Relaxed crystal structures

MgCdZn2S4 (Pc), relaxed in r2SCAN:
{"group": "Pn", "cell": {"a": 7.915, "b": 6.813, "c": 6.436, "beta": 90.05}, "sites": [["Cd", "2a", 0.125, 0.8369, 0], ["Mg", "2a", 0.3779, 0.3371, -0.0017], ["Zn", "2a", 0.627, 0.8275, 0.0003], ["Zn", "2a", 0.8754, 0.3304, -0.0002], ["S", "2a", 0.1335, 0.843, 0.3959], ["S", "2a", 0.3625, 0.3451, 0.3789], ["S", "2a", 0.6194, 0.8139, 0.3638], ["S", "2a", 0.8896, 0.3286, 0.3632]]}

CdZn3Te4 (P-43m), relaxed in r2SCAN:
{"group": "P-43m", "cell": {"a": 6.227}, "sites": [["Cd", "1a", 0, 0, 0], ["Zn", "3c", 0, 0.5, 0.5], ["Te", "4e", 0.2597, 0.2597, 0.2597]]}
